Relaxed structures: In0.1875Ga0.8125As0.1875Sb0.8125/In0.25Al0.75As on InP(001)

Each layer is strained to the substrate's lattice, and an alloy is one quasirandom cell.

A superlattice of the two layers (Al17As28Ga19In12Sb20), relaxed in r2SCAN:
96
Lattice="8.3226 0 0 0 8.3226 0 0 0 35.8516" pbc="T T T"
In 0.019 0.006 0.772
Ga 4.166 0.058 0.846
Ga 4.176 4.115 0.811
Ga 8.31 4.143 0.759
Sb 6.254 4.07 2.342
Sb 2.076 4.139 2.359
Sb 2.15 0.019 2.531
Sb 6.194 0.136 2.451
Ga 2.141 6.173 3.998
In 6.177 6.23 3.995
Ga 6.314 2.142 4.082
Ga 2.015 2.151 4.072
As 8.316 2.21 5.502
Sb 4.174 2.122 5.601
Sb 0.076 6.127 5.56
Sb 4.085 6.218 5.753
In 0.02 0.107 7.035
Ga 8.263 4.066 7.147
Ga 4.141 0.063 7.202
Ga 4.258 4.109 7.277
Sb 2.073 4.108 8.698
As 6.281 4.111 8.674
Sb 2.113 0.049 8.809
Sb 6.209 0.021 8.768
Ga 6.234 6.104 10.149
Ga 2.118 6.203 10.24
Ga 6.302 2.193 10.252
Ga 2.006 2.123 10.354
As 8.307 2.192 11.701
Sb 8.316 6.136 11.712
Sb 4.162 2.115 11.805
Sb 4.194 6.213 11.837
In 0.004 0.1 13.251
Ga 0.036 4.059 13.281
Ga 4.16 0.039 13.383
Ga 4.137 4.13 13.414
Sb 6.282 4.047 14.847
Sb 2.121 0.028 15.032
Sb 6.2 0.141 14.967
Sb 2.054 4.125 14.967
Ga 2.093 6.217 16.536
In 6.222 6.216 16.492
Ga 2.019 2.104 16.64
Ga 6.305 2.141 16.616
As 8.305 2.183 18.047
Sb 4.18 2.1 18.149
Sb 0.063 6.147 18.135
Sb 4.095 6.228 18.217
In 8.286 0.111 19.645
Al 8.298 4.038 19.668
Al 4.189 0.025 19.76
Al 4.177 4.138 19.786
As 2.047 4.105 21.011
As 2.147 0.04 21.079
As 6.266 4.124 21.15
As 6.171 0.022 21.227
Al 6.247 6.224 22.527
Al 6.228 2.087 22.604
In 2.059 6.221 22.55
In 2.089 2.09 22.654
As 4.269 6.227 23.988
As 8.2 6.239 24.014
As 4.27 2.085 24.093
As 8.209 2.077 24.077
Al 4.204 4.188 25.373
Al 8.266 4.18 25.386
Al 4.207 8.288 25.377
Al 8.269 8.298 25.387
As 2.086 4.261 26.645
As 2.078 8.219 26.664
As 6.221 4.166 26.782
As 6.238 8.314 26.801
In 2.096 2.089 28.132
Al 6.223 2.091 28.133
Al 2.093 6.229 28.124
Al 6.227 6.23 28.135
As 8.307 6.146 29.446
As 8.207 2.173 29.547
As 4.176 6.25 29.517
As 4.274 2.07 29.614
Al 4.206 4.184 30.898
Al 8.257 4.19 30.937
Al 4.213 8.298 30.94
In 8.252 8.291 30.954
As 2.09 4.184 32.138
As 2.178 8.305 32.27
As 6.203 4.19 32.382
As 6.125 8.301 32.506
In 2.114 2.125 33.722
Al 6.205 2.115 33.786
In 2.14 6.201 33.797
Al 6.192 6.212 33.842
As 8.25 2.171 35.147
As 8.242 6.143 35.189
As 4.228 2.092 35.26
As 4.251 6.241 35.371
